Relaxed structures from a DFT study of B on Si's site next to interstitial H in Si3N4 (P63/m)

They can include metastable forms and reference structures, such as a clean host or a free molecule. Learned potentials proposed many of the starting structures, and made any amorphous part.

A periodic cell (BHN96Si71, charge -2), relaxed in r2SCAN:
169
Lattice="0 -13.173 0 11.4081 -6.5865 0 -3.8027 6.5865 11.6245" pbc="T T T"
N 8.534 -15.288 0.722
Si 5.389 -14.693 0.718
Si 10.066 -14.377 0.725
N 5.205 -12.965 0.722
N 1.359 -11.246 0.727
N 8.979 -11.192 0.726
Si 7.391 -10.501 0.726
Si -0.209 -10.446 0.729
N 4.927 -8.885 0.727
N -0.108 -8.834 0.728
N 7.625 -8.787 0.729
Si 9.204 -8.1 0.736
Si 6.231 -7.763 0.729
B 2.499 -7.491 0.726
H 3.558 -6.892 0.726
N 1.404 -6.379 0.726
N 8.993 -6.385 0.732
N 5.188 -4.599 0.727
Si 3.589 -3.919 0.725
N 1.015 -2.167 0.731
N 3.798 -2.196 0.724
Si 2.421 -1.152 0.727
N 2.537 -8.398 2.09
Si 1.367 -5.434 2.146
N 10.404 -17.641 2.195
Si 7.804 -15.839 2.167
N 6.206 -15.149 2.185
N 2.401 -13.382 2.186
N 9.971 -13.373 2.178
Si 5.174 -12.011 2.179
Si 9.812 -11.665 2.175
Si 2.202 -11.647 2.167
N 3.795 -10.974 2.19
N 6.598 -11.019 2.184
Si 4.015 -9.246 2.164
N 10.04 -8.541 2.195
N 6.193 -6.802 2.18
Si 8.992 -5.433 2.189
Si 6.016 -5.073 2.177
N -0.01 -4.382 2.173
N 2.779 -4.395 2.183
N 7.603 -4.393 2.187
Si 0.208 -2.674 2.184
Si 1.617 -8.085 3.499
N 8.626 -15.352 3.627
Si 5.386 -14.691 3.634
Si 10.045 -14.333 3.605
N 5.207 -12.966 3.636
N 1.382 -11.199 3.633
N 8.985 -11.194 3.636
Si -0.208 -10.493 3.616
Si 7.397 -10.504 3.635
N 0.02 -8.782 3.628
N 4.864 -8.805 3.637
N 7.614 -8.789 3.638
Si 6.229 -7.753 3.634
N 1.386 -6.362 3.613
N 8.995 -6.388 3.65
N 5.177 -4.622 3.634
Si 3.59 -3.915 3.628
N 1.013 -2.172 3.642
N 3.797 -2.196 3.647
Si 2.418 -1.154 3.636
Si 9.199 -8.106 3.654
N 2.432 -8.542 5.025
Si 5.184 -12.015 5.088
Si 2.213 -11.649 5.082
N 3.804 -10.977 5.095
N 6.595 -11.008 5.092
Si 4.01 -9.254 5.068
N -1.411 -6.796 5.077
N 6.198 -6.797 5.088
Si 1.377 -5.436 5.063
Si 8.991 -5.435 5.096
Si -1.59 -5.072 5.082
Si 6.017 -5.073 5.084
N -0.001 -4.388 5.087
N 2.784 -4.413 5.084
N 7.607 -4.392 5.092
Si 0.206 -2.674 5.097
Si 7.821 -2.674 5.078
N -1.376 -1.965 5.116
N 6.231 -1.97 5.086
N 2.392 -0.205 5.091
N -1.015 2.172 5.085
N 8.625 -15.348 6.537
N 5.212 -12.967 6.541
N 1.376 -11.205 6.54
N 8.984 -11.205 6.54
Si -0.211 -10.499 6.535
Si 7.399 -10.501 6.547
N 0.003 -8.784 6.529
N 4.819 -8.763 6.532
N 7.608 -8.785 6.547
Si 1.599 -8.109 6.487
Si -1.377 -7.741 6.528
Si 6.224 -7.746 6.545
N 1.408 -6.382 6.521
N 5.181 -4.62 6.537
Si 3.594 -3.918 6.535
N 1.016 -2.175 6.548
N 3.803 -2.198 6.542
Si 5.395 -1.519 6.54
Si 2.418 -1.157 6.543
Si 9.202 -8.107 6.59
N 9.015 -6.381 6.555
Si 5.187 -12.016 7.998
N 3.803 -10.977 7.99
N 6.592 -11.001 7.998
Si 4.014 -9.257 7.989
N 2.425 -8.554 7.963
N -1.41 -6.792 7.986
N 6.195 -6.798 7.996
Si 1.38 -5.434 7.977
Si -1.589 -5.064 7.997
Si 6.016 -5.075 7.996
N 0.003 -4.392 7.98
N 2.791 -4.423 7.985
N 7.605 -4.389 7.99
Si 0.206 -2.67 8.013
Si 7.817 -2.676 7.991
N 6.234 -1.966 7.992
N 2.394 -0.208 7.996
Si -2.423 1.15 8.012
Si 2.213 1.518 7.994
N -1.019 2.175 7.99
N -1.371 -1.956 8.053
N -0.005 -8.783 9.425
N 4.82 -8.765 9.442
Si 1.584 -8.106 9.42
Si -1.382 -7.74 9.442
N 1.405 -6.38 9.431
N -2.42 -4.613 9.446
N 5.183 -4.608 9.44
Si 3.594 -3.919 9.443
N 1.061 -2.218 9.442
N 3.811 -2.202 9.445
Si 5.396 -1.519 9.448
Si 2.425 -1.166 9.449
N 5.191 0.199 9.441
N 1.373 1.965 9.445
Si -0.213 2.672 9.446
N -2.787 4.414 9.444
Si 7.399 -10.493 9.466
N 7.624 -8.782 9.451
Si 6.24 -7.748 9.468
N -2.416 0.225 9.463
Si -2.186 -1.498 9.579
Si 5.189 -12.018 10.901
N 6.601 -11.054 10.888
N 3.8 -10.979 10.893
Si 4 -9.251 10.902
N 2.402 -8.563 10.875
N -1.401 -6.795 10.893
N 6.169 -6.787 10.896
Si 1.372 -5.426 10.89
Si -1.6 -5.061 10.911
Si 6.009 -5.079 10.902
N -0.007 -4.388 10.885
N 2.795 -4.433 10.891
N 7.595 -4.382 10.905
Si 0.212 -2.66 10.915
Si 7.815 -2.675 10.902
N 6.238 -1.954 10.901
N 2.39 -0.215 10.902
Si -2.435 1.152 10.93
Si 2.213 1.514 10.902
N -1.024 2.192 10.893
N -1.266 -1.812 10.988
